Relaxed surfaces of PBeLi (R3m)

Miller indices refer to the conventional cell with roughly a = 3.8 Å, c = 46.5 Å. A slab's termination, or an adsorbate's site, needn't be the most stable one. Unless it was free, the lattice is the bulk crystal's, which may come from another functional.

A (0001) slab (5 Be, 5 Li and 5 P atoms), relaxed in r2SCAN with the first 5 atoms held:
15
Lattice="3.7538 0 0 -1.8769 3.2509 0 0 0 27.965" pbc="T T F"
Be 0 0 11.731
Li 0 2.167 12.989
P 0 0 14.03
Be 1.877 1.084 14.777
Li 0 0 16.309
Li 0 0 6.696
P 0 2.167 7.728
Be 1.877 1.084 8.315
Li 0 2.167 10.053
P 1.877 1.084 11.109
P 1.877 1.084 17.357
Be 0 2.167 17.982
Li 0 0 19.187
P 0 2.167 20.475
Be 1.877 1.084 20.691

A (11-20) slab (30 Be, 30 Li and 30 P atoms), relaxed in r2SCAN:
90
Lattice="6.5018 0 0 2.1673 15.4739 0 0 0 23.4445" pbc="T T F"
Li 6.423 2.289 6.582
Li 2.008 5.318 6.595
Li 6.638 11.471 6.592
Li 2.264 8.247 6.88
Li 6.444 14.414 6.89
P 2.203 3.021 7.024
P 4.248 6.197 7.023
P 4.422 12.384 7.033
P 6.435 9.176 7.084
P 2.254 15.386 7.074
Be 6.159 7.11 7.302
Be 2.515 13.309 7.294
Be 1.934 0.924 7.467
Be 4.027 4.066 7.461
Be 4.62 10.251 7.474
Be 5.462 0.716 8.848
P 5.464 3.082 8.782
Be 1.1 3.87 8.804
P 1.081 6.252 8.784
Be 3.225 6.95 8.839
Be 7.569 10.028 8.845
P 7.59 12.429 8.772
Be 5.454 13.132 8.845
P 3.218 9.3 8.864
P 5.479 15.46 8.873
Li 3.305 2.285 8.981
Li 5.423 5.392 8.956
Li 3.249 11.601 8.962
Li 5.316 8.309 9.094
Li 3.366 14.496 9.084
Li 6.485 2.329 10.721
Li 2.127 5.403 10.719
Li 6.546 11.589 10.713
P 6.501 0.009 10.809
Be 2.17 0.764 10.821
P 2.17 3.112 10.809
Be 4.318 3.89 10.806
P 4.317 6.294 10.812
Be 6.492 6.988 10.778
Li 2.192 8.239 10.754
P 6.522 9.3 10.813
Be 4.35 10.073 10.817
P 4.361 12.474 10.821
Be 2.188 13.171 10.773
Li 6.499 14.411 10.768
P 3.25 0.009 12.636
Be 5.421 0.764 12.624
P 5.421 3.112 12.636
Be 1.068 3.89 12.639
P 1.066 6.294 12.633
P 3.271 9.3 12.631
Be 7.601 10.073 12.627
P 7.611 12.474 12.623
Li 3.234 2.329 12.723
Li 5.378 5.403 12.726
Be 3.241 6.988 12.667
Li 5.443 8.239 12.69
Li 3.295 11.589 12.732
Be 5.439 13.171 12.671
Li 3.248 14.411 12.677
Li 2.065 8.309 14.35
Li 6.616 14.496 14.36
Li 6.556 2.285 14.463
Li 2.172 5.392 14.489
Li 6.5 11.601 14.482
Be 2.211 0.716 14.597
Be 4.351 3.87 14.64
Be 6.476 6.95 14.605
P 6.469 9.3 14.58
Be 4.318 10.028 14.6
Be 2.203 13.132 14.599
P 2.228 15.46 14.572
P 2.213 3.082 14.663
P 4.332 6.252 14.661
P 4.339 12.429 14.673
Be 5.185 0.924 15.977
Be 0.776 4.066 15.984
Be 7.871 10.251 15.971
Be 2.908 7.11 16.143
Be 5.766 13.309 16.15
P 5.454 3.021 16.42
P 0.997 6.197 16.421
P 3.184 9.176 16.36
P 7.673 12.384 16.411
P 5.505 15.386 16.37
Li 5.514 8.247 16.564
Li 3.193 14.414 16.554
Li 5.259 5.318 16.849
Li 3.172 2.289 16.862
Li 3.387 11.471 16.853

A (0001) slab (5 Be, 5 Li and 5 P atoms), relaxed in r2SCAN with the first 5 atoms held:
15
Lattice="3.7538 0 0 -1.8769 3.2509 0 0 0 28.008" pbc="T T F"
Be 0 2.167 11.674
Li 1.877 1.084 13.207
P 0 2.167 14.102
Be 0 0 14.8
Li 1.877 1.084 16.058
Li 0 0 6.848
P 0 2.167 7.965
Be 1.877 1.084 8.566
Li 0 0 9.804
P 1.877 1.084 10.975
P 0 0 17.234
Be 0 2.167 17.798
Li 0 0 19.57
P 0 2.167 20.696
Be 1.877 1.084 20.912

A (10-11) slab (20 Be, 20 Li and 20 P atoms), relaxed in r2SCAN with the first 29 atoms held:
60
Lattice="3.7538 0 0 -1.8769 15.5118 0 0 0 28.5439" pbc="T T F"
P 1.877 0.226 11.281
Be 0 13.443 11.442
Li 0 8.542 11.785
Li 0 5.692 11.985
P 0 3.41 12.144
Be 0 1.032 12.311
P 1.877 12.823 12.572
Be 1.877 10.401 12.741
P 1.877 6.668 13.003
Be 1.877 4.246 13.172
Li 0 14.849 13.516
Li 0 12.005 13.715
P 0 9.731 13.874
Be 0 7.438 14.035
Li 0 2.749 14.363
P 0 0.453 14.524
Be 1.877 13.67 14.685
Li 1.877 8.769 15.028
Li 1.877 5.919 15.228
P 1.877 3.637 15.387
Be 1.877 1.259 15.554
P 0 13.05 15.814
Be 0 10.628 15.984
P 0 6.895 16.246
Be 0 4.473 16.415
Li 1.877 15.076 16.759
Li 1.877 12.232 16.958
P 1.877 9.958 17.117
Be 1.877 7.665 17.278
Li 0 14.452 7.112
Li 0 2.365 7.619
P 1.877 15.436 8.1
Li 1.877 5.556 8.429
Be 1.877 13.382 8.562
P 1.877 3.149 8.834
Be 1.877 0.891 9.03
P 0 12.471 9.178
P 0 6.354 9.72
Be 0 4.059 9.818
Be 0 10.349 9.848
Li 1.877 14.782 10.423
Be 1.877 7.144 10.526
P 1.877 9.502 10.529
Li 1.877 11.815 10.489
Li 1.877 2.575 11.065
Li 1.877 3.01 17.596
P 1.877 0.685 17.903
Li 0 9.12 18.089
Be 0 13.83 18.142
Be 0 1.613 18.436
Li 0 6.151 18.436
P 0 3.812 18.854
P 1.877 13.161 19.112
Be 1.877 10.904 19.217
Be 1.877 4.795 19.379
P 1.877 6.97 19.69
Be 0 7.975 20.15
P 0 10.075 20.298
Li 0 12.586 20.472
Li 1.877 9.282 21.439

A (11-23) slab (30 Be, 30 Li and 30 P atoms), relaxed in r2SCAN with the first 34 atoms held:
90
Lattice="6.5018 0 0 -1.0836 15.5873 0 0 0 25.0881" pbc="T T F"
P 4.335 11.932 10.521
Be 2.167 12.625 10.605
Li 0 13.873 10.756
P 2.167 14.908 10.882
Be 5.418 0.048 10.97
Li 3.251 1.605 11.159
P 5.418 2.414 11.257
Be 1.084 3.17 11.349
Li 5.418 4.685 11.533
P 1.084 5.581 11.641
Be 3.251 6.272 11.725
Li 5.418 7.521 11.877
P 3.251 8.554 12.002
Be 1.084 9.296 12.092
Li 3.251 10.817 12.276
P 1.084 11.706 12.384
Be 5.418 12.399 12.468
Li 3.251 13.647 12.62
P 5.418 14.682 12.745
Be 1.084 15.409 12.833
Li 0 1.379 13.022
P 2.167 2.188 13.12
Be 4.335 2.944 13.212
Li 2.167 4.459 13.396
P 4.335 5.355 13.505
Be 0 6.046 13.588
Li 2.167 7.295 13.74
P 0 8.328 13.865
Be 4.335 9.07 13.955
Li 0 10.591 14.14
P 4.335 11.48 14.248
Be 2.167 12.173 14.332
Li 0 13.421 14.483
P 2.167 14.456 14.609
Li 3.163 2.33 6.989
P 2.205 15.577 7.035
Li 0.567 13.975 7.13
Li 5.296 5.122 7.38
Be 5.109 0.689 7.65
P 5.491 2.82 7.565
P 1.02 5.968 7.924
Li 5.505 7.962 8.028
Be 0.777 3.793 8.145
Li 3.319 11.265 8.17
Be 2.933 6.829 8.302
P 3.178 8.92 8.347
P 1.057 12.032 8.698
Li 3.042 14.123 8.692
Be 2.268 0.358 8.907
Be 1.325 9.868 8.858
P 5.443 15.015 8.905
Be 5.597 12.878 9.025
Li 0.078 1.727 9.338
P 2.199 2.653 9.347
Be 4.374 3.399 9.413
Li 2.211 4.913 9.713
P 4.351 5.788 9.684
Be -0.025 6.451 9.812
P -0.054 8.772 10.127
Li 2.035 7.734 10.194
Be 4.3 9.518 10.206
Li -0.065 11.023 10.499
Li 3.31 1.148 14.816
Be 4.389 15.182 14.751
P 5.466 1.918 15.072
Be 1.113 2.692 15.143
Li 5.438 4.218 15.218
Li 5.281 7.091 15.417
P 1.082 5.063 15.474
Be 3.217 5.733 15.494
P 3.172 8.053 15.767
Li 3.198 10.329 15.788
Be 1.012 8.758 15.877
Be 0.78 15.234 16.111
P 0.986 11.183 16.235
Be 5.385 12.033 16.299
Be 4.027 2.726 16.516
P 5.456 14.235 16.484
Li 3.218 13.486 16.623
P 2.204 1.645 16.839
Be -0.354 5.732 17.065
Li 6.401 0.938 17.218
P 4.244 4.786 17.224
Be 4.53 8.818 17.245
Li 2.003 3.861 17.521
P -0.113 7.775 17.534
Li 2.21 6.749 17.584
Be 2.371 11.143 17.677
P 4.291 10.903 17.961
Li -0.058 10.015 18.377
